Relaxed surfaces of Pr3TaO4Cl6 (P63/m)

Miller indices refer to the conventional cell with roughly a = 12.7 Å, c = 4.0 Å. A slab's termination, or an adsorbate's site, needn't be the most stable one. Unless it was free, the lattice is the bulk crystal's, which may come from another functional.

A (10-10) slab (12 Cl, 8 O, 6 Pr and 2 Ta atoms), relaxed in r2SCAN+rVV10:
28
Lattice="3.9621 0 0 0 12.7493 0 0 0 28.2072" pbc="T T F"
Cl 2.972 8.226 7.783
Cl 2.972 2.639 9.774
Pr 0.991 8.521 9.795
Cl 2.972 10.626 10.197
O 2.972 7.5 10.678
Cl 0.991 0.261 11.372
Pr 0.991 3.167 11.733
O 2.972 4.495 11.999
O 0.991 6.336 12.066
Ta 2.972 6.358 12.178
Cl 0.991 9.443 12.701
Pr 2.972 11.667 13.006
Cl 2.972 1.884 13.571
O 2.972 7.078 13.921
O 0.991 12.046 14.286
Cl 0.991 4.49 14.637
Pr 0.991 7.457 15.201
Cl 2.972 9.68 15.506
Ta 0.991 0.016 16.029
O 2.972 0.038 16.141
O 0.991 1.879 16.209
Pr 2.972 3.208 16.474
Cl 2.972 6.113 16.835
O 0.991 11.624 17.529
Cl 0.991 8.498 18.01
Cl 0.991 3.736 18.433
Pr 2.972 10.603 18.412
Cl 0.991 10.898 20.424

A (11-20) slab (24 Cl, 16 O, 12 Pr and 4 Ta atoms), relaxed in r2SCAN+rVV10:
56
Lattice="3.9621 0 0 0 22.0824 0 0 0 30.8526" pbc="T T F"
Cl 0.991 6.672 7.387
Cl 0.991 9.972 8.218
Cl 2.972 12.85 8.152
Pr 2.972 7.95 8.97
Cl 2.972 18.647 9.343
Pr 0.991 12.252 10.086
O 0.991 7.502 10.254
Cl 2.972 10.192 10.996
O 2.972 13.257 11.015
Pr 0.991 17.867 11.22
O 2.972 16.524 11.443
Cl 0.991 2.799 12.029
O 2.972 7.189 12.047
O 0.991 14.8 12.037
Ta 0.991 7.26 12.125
Ta 2.972 14.767 12.126
Cl 2.972 19.483 12.636
O 0.991 5.561 12.923
O 0.991 8.773 13.252
Cl 0.991 11.842 13.264
Pr 2.972 4.282 13.412
O 2.972 14.488 13.991
Pr 2.972 9.772 14.141
Cl 0.991 17.186 14.175
Cl 2.972 1.568 14.614
Cl 0.991 20.964 14.889
Cl 2.972 6.917 15.21
Pr 0.991 14.159 15.276
Cl 0.991 4.124 15.642
Pr 2.972 18.965 15.577
Cl 2.972 12.16 15.964
Cl 0.991 9.473 16.239
Pr 0.991 1.269 16.712
Cl 2.972 15.938 16.677
O 0.991 18.635 16.862
Pr 0.991 6.759 17.441
O 2.972 2.268 17.6
Cl 2.972 21.281 17.589
O 2.972 5.48 17.93
Cl 0.991 13.64 18.217
Ta 2.972 3.781 18.728
Ta 0.991 18.357 18.727
O 0.991 3.853 18.806
Cl 2.972 8.242 18.824
O 2.972 18.324 18.815
O 0.991 16.6 19.41
Pr 2.972 15.257 19.633
O 0.991 19.866 19.837
Cl 0.991 0.849 19.856
O 2.972 3.539 20.598
Pr 2.972 20.872 20.766
Cl 0.991 14.477 21.51
Pr 0.991 3.091 21.883
Cl 2.972 1.069 22.635
Cl 0.991 20.274 22.7
Cl 2.972 4.369 23.465

A (21-30) slab (36 Cl, 24 O, 18 Pr and 6 Ta atoms), relaxed in r2SCAN+rVV10 with the first 54 atoms held:
84
Lattice="3.9621 0 0 0 33.7314 0 0 0 33.0158" pbc="T T F"
Cl 2.972 14.039 12.117
Cl 0.991 11.424 12.908
Ta 0.991 31.322 13.03
O 2.972 31.322 13.03
Cl 0.991 7.574 13.06
Cl 0.991 2.211 13.315
O 2.972 4.892 13.521
Cl 0.991 26.709 13.631
O 0.991 32.988 13.907
Pr 2.972 9.6 14.023
O 0.991 29.729 14.034
Pr 0.991 19.602 14.189
Pr 0.991 14.092 14.254
Pr 2.972 0.364 14.588
Pr 2.972 28.586 14.653
Pr 0.991 4.856 14.82
O 2.972 18.458 14.808
O 2.972 15.2 14.935
Cl 2.972 21.479 15.212
O 0.991 9.564 15.322
Cl 2.972 12.245 15.528
Cl 2.972 6.883 15.783
O 0.991 16.866 15.812
Ta 2.972 16.866 15.812
Cl 2.972 3.032 15.934
Cl 2.972 31.469 16.126
Cl 2.972 26.086 16.291
Cl 0.991 0.417 16.725
Cl 0.991 28.766 16.889
Cl 0.991 23.471 17.081
Ta 0.991 9.638 17.203
O 2.972 9.638 17.203
Cl 0.991 19.621 17.233
Cl 0.991 14.258 17.488
O 2.972 16.939 17.694
Cl 0.991 5.024 17.804
O 0.991 11.304 18.081
O 0.991 8.045 18.208
Pr 2.972 21.647 18.196
Pr 0.991 26.139 18.428
Pr 0.991 31.649 18.363
Pr 2.972 6.902 18.826
Pr 2.972 12.411 18.761
Pr 0.991 16.903 18.993
O 2.972 30.505 18.981
O 2.972 27.247 19.108
Cl 2.972 33.526 19.385
O 0.991 21.611 19.495
Cl 2.972 24.292 19.701
Cl 2.972 18.93 19.956
O 0.991 28.913 19.986
Ta 2.972 28.913 19.986
Cl 2.972 15.079 20.108
Cl 0.991 12.464 20.898
Cl 2.972 2.268 8.047
Cl 2.972 7.911 8.022
Cl 0.991 29.77 8.529
Cl 0.991 33.172 8.617
Pr 2.972 31.371 9.771
Pr 0.991 7.623 10.031
Pr 0.991 2.021 10.061
O 2.972 6.381 10.584
O 2.972 3.14 10.807
Cl 2.972 9.502 11.041
O 0.991 31.202 11.154
Cl 2.972 0.181 11.321
O 0.991 4.823 11.53
Ta 2.972 4.819 11.63
Cl 2.972 19.827 12.169
Cl 0.991 6.676 20.846
Ta 0.991 21.685 21.386
O 2.972 21.681 21.485
Cl 0.991 26.323 21.694
O 2.972 29.033 21.862
Cl 0.991 17.002 21.975
O 0.991 23.363 22.209
O 0.991 20.122 22.432
Pr 2.972 18.881 22.984
Pr 2.972 24.482 22.955
Pr 0.991 28.864 23.244
Cl 2.972 27.062 24.399
Cl 2.972 30.465 24.487
Cl 0.991 18.592 24.994
Cl 0.991 24.235 24.969

A (10-10) slab (24 Cl, 16 O, 12 Pr and 4 Ta atoms), relaxed in r2SCAN+rVV10 with the first 32 atoms held:
56
Lattice="3.9621 0 0 0 12.7493 0 0 0 39.2484" pbc="T T F"
Cl 2.972 1.916 13.507
O 2.972 7.06 14.017
O 0.991 12.064 14.19
Cl 0.991 4.459 14.7
Pr 0.991 7.451 15.257
Cl 2.972 9.681 15.503
Ta 0.991 0 15.944
O 2.972 0 15.944
O 0.991 1.861 16.227
Pr 2.972 3.131 16.508
Cl 2.972 6.092 16.907
O 0.991 11.573 17.414
Cl 0.991 8.587 18.021
Pr 2.972 10.695 18.373
Cl 0.991 3.88 18.51
Cl 2.972 1.152 18.821
Cl 0.991 11.597 20.427
Cl 2.972 8.869 20.738
Pr 0.991 2.054 20.875
Cl 2.972 4.163 21.227
O 2.972 1.176 21.834
Cl 0.991 6.657 22.342
Pr 0.991 9.619 22.74
O 2.972 10.888 23.021
O 0.991 0 23.305
Ta 2.972 0 23.305
Cl 0.991 3.068 23.745
Pr 2.972 5.298 23.992
Cl 2.972 8.29 24.548
O 2.972 0.685 25.058
O 0.991 5.69 25.231
Cl 0.991 10.834 25.741
Cl 2.972 8.158 7.825
Cl 2.972 2.725 9.741
Pr 0.991 8.503 9.826
Cl 2.972 10.618 10.17
O 2.972 7.502 10.741
Cl 0.991 0.297 11.301
Pr 0.991 3.2 11.708
O 2.972 4.525 12.016
O 0.991 6.359 12.164
Ta 2.972 6.376 12.25
Cl 0.991 9.45 12.693
Pr 2.972 11.69 12.949
Pr 0.991 1.059 26.3
Cl 2.972 3.299 26.555
Ta 0.991 6.373 26.998
O 2.972 6.391 27.085
O 0.991 8.225 27.233
Pr 2.972 9.549 27.54
Cl 2.972 12.452 27.948
O 0.991 5.247 28.508
Cl 0.991 2.132 29.078
Pr 2.972 4.246 29.422
Cl 0.991 10.025 29.507
Cl 0.991 4.591 31.424
